Relaxed structures from a DFT study of C on O's site next to N on O's site in Ga2O3 (C2/m); on the O site with 3 Ga at a mean 1.87 Å and the O site with 3 Ga at a mean 1.87 Å

They can include metastable forms, forms that only their symmetry keeps from distorting, and reference structures, such as a clean host or a free molecule. Many lattices were held, and may come from another functional. Learned potentials proposed many of the starting structures, and made any amorphous part.

A supercell with the defect (1 C, 68 Ga, 1 N and 100 O atoms, net moment 1 μB), relaxed in HSE06:
170
Lattice="-3.3507 -4.5598 -11.2842 -1.3888 -12.1593 5.641 -10.8679 6.0797 -5.6454" pbc="T T T"
Ga -13.526 1.511 -15.272
O -13.067 -4.571 -13.499
O -13.115 -1.554 -13.522
O -13.077 1.517 -13.5
Ga -10.176 -3.041 -12.947
Ga -10.202 -0.013 -12.898
O -9.188 -4.561 -12.661
O -9.185 -1.527 -12.649
Ga -13.429 -0.025 -12.366
Ga -13.398 -6.089 -12.336
Ga -13.414 -3.053 -12.335
O -5.387 -4.569 -11.655
O -11.519 -3.066 -11.656
O -11.614 -0.148 -11.719
O -11.512 -6.089 -11.65
O -13.557 -7.618 -10.915
O -7.441 -6.085 -10.922
O -13.567 -4.576 -10.926
O -7.438 -3.05 -10.921
O -13.601 -1.559 -10.926
C -9.73 1.52 -10.66
Ga -11.69 -1.526 -10.261
Ga -11.704 1.519 -10.268
Ga -11.678 -10.641 -10.235
Ga -11.672 -7.605 -10.224
Ga -5.556 -6.085 -10.243
Ga -11.675 -4.564 -10.245
Ga -5.548 -3.046 -10.244
O -9.762 -7.595 -9.915
O -3.647 -6.086 -9.924
O -9.764 -4.554 -9.914
O -9.761 -1.496 -9.913
Ga -8.736 0.028 -9.653
Ga -8.784 -9.117 -9.617
Ga -8.778 -6.072 -9.622
Ga -8.785 -3.025 -9.629
O -5.89 -7.612 -9.084
O -12.015 -6.083 -9.079
O -5.893 -4.566 -9.085
O -12.016 -3.041 -9.088
O -5.864 -1.532 -9.076
O -12.019 -0.004 -9.095
O -12.019 3.041 -9.096
O -11.975 -12.139 -9.044
O -11.969 -9.141 -9.041
O -8.325 -3.034 -7.853
O -8.346 0.019 -7.872
O -8.391 -12.136 -7.828
O -8.392 -9.14 -7.828
O -8.32 -6.077 -7.848
Ga -5.438 -10.658 -7.308
Ga -11.59 -9.105 -7.254
Ga -5.426 -7.609 -7.311
Ga -11.563 -6.075 -7.302
Ga -5.448 -4.562 -7.31
Ga -11.565 -3.037 -7.313
Ga -5.434 -1.515 -7.3
Ga -11.572 -0.004 -7.321
Ga -11.575 3.044 -7.322
O -10.567 1.522 -7.102
O -4.44 -12.174 -7.023
O -4.456 -9.138 -7.025
O -10.573 -7.591 -7.004
O -4.457 -6.079 -7.022
O -10.575 -4.554 -7.018
O -4.463 -3.044 -7.007
O -10.58 -1.517 -7.016
O -10.577 4.554 -7.016
Ga -8.655 -13.687 -6.684
Ga -8.655 -7.59 -6.679
Ga -8.667 -4.555 -6.689
Ga -2.563 -3.021 -6.717
Ga -8.671 -1.517 -6.702
Ga -8.667 1.52 -6.684
Ga -8.664 -10.638 -6.629
N -10.705 -10.64 -6.387
O -13.003 -8.973 -6.075
O -6.753 -13.706 -6.021
O -6.77 -10.644 -6.009
O -6.753 -7.578 -6.014
O -12.907 -6.056 -6.013
O -6.778 -4.551 -6.007
O -6.785 -1.508 -6.015
O -6.784 1.527 -6.008
O -8.746 -12.231 -5.258
O -8.743 -9.049 -5.255
O -8.824 -6.07 -5.275
O -2.692 -4.557 -5.285
O -8.831 -3.036 -5.282
O -2.736 -1.479 -5.276
O -8.838 0.006 -5.292
O -8.83 3.045 -5.284
Ga -6.911 -12.168 -4.588
Ga -6.91 -9.106 -4.583
Ga -13.078 -7.596 -4.618
Ga -6.933 -6.071 -4.596
Ga -6.943 -3.036 -4.597
Ga -6.947 0.007 -4.598
Ga -6.936 3.045 -4.583
O -5.027 -15.209 -4.285
O -5.018 -12.152 -4.292
O -5.021 -9.123 -4.265
O -11.148 -7.626 -4.268
O -5.022 -6.067 -4.266
O -11.153 -4.572 -4.27
O -5.032 -3.035 -4.268
O -11.156 -1.534 -4.273
O -5.045 0.012 -4.262
O -11.16 1.499 -4.324
Ga -4.052 -13.681 -4
Ga -4.029 -10.639 -3.978
Ga -10.124 -9.151 -4.01
Ga -4.046 -7.595 -3.976
Ga -10.17 -6.098 -3.982
Ga -4.031 -4.549 -3.985
Ga -10.166 -3.053 -3.981
Ga -4.056 -1.508 -3.979
Ga -10.174 -0.013 -3.986
Ga -10.192 3.024 -4.007
O -7.275 -10.637 -3.438
O -7.252 -7.582 -3.425
O -7.281 -4.554 -3.434
O -7.288 -1.514 -3.441
O -7.291 1.528 -3.437
O -3.634 -13.654 -2.228
O -3.588 -10.634 -2.204
O -9.73 -9.138 -2.227
O -3.594 -7.596 -2.201
O -9.703 -6.092 -2.206
O -3.587 -4.557 -2.205
O -9.704 -3.051 -2.207
O -3.589 -1.518 -2.207
O -3.583 1.52 -2.208
Ga -6.832 -10.631 -1.663
Ga -6.818 -7.592 -1.65
Ga -6.825 -4.555 -1.661
Ga -6.827 -1.518 -1.667
O -5.851 -12.148 -1.369
O -5.84 -9.116 -1.367
O -11.95 -4.576 -1.382
O -5.839 -3.037 -1.374
O -5.841 -6.071 -1.343
Ga -10.057 -7.606 -1.056
Ga -3.929 -3.037 -1.051
Ga -3.939 -12.153 -1.045
Ga -3.929 -9.118 -1.045
Ga -3.927 -6.077 -1.047
Ga -10.045 -4.569 -1.048
Ga -3.926 0 -1.049
O -2.035 -9.114 -0.367
O -8.167 -7.607 -0.357
O -2.037 -6.081 -0.372
O -8.158 -4.568 -0.351
O -2.038 -3.046 -0.373
O -4.094 -10.628 0.364
O -4.094 -7.598 0.37
O -10.21 -6.087 0.371
O -4.095 -4.562 0.369
Ga -2.199 -10.643 1.041
Ga -2.199 -7.608 1.043
Ga -2.207 -4.57 1.041
O -6.417 -9.118 1.371
O -6.427 -6.081 1.42
Ga -5.431 -10.638 1.66
Ga -5.43 -7.6 1.667
O -2.535 -12.163 2.2
O -2.544 -9.125 2.203
O -2.546 -6.091 2.202
Ga -2.085 -12.166 3.974
Ga -2.069 -9.137 3.972
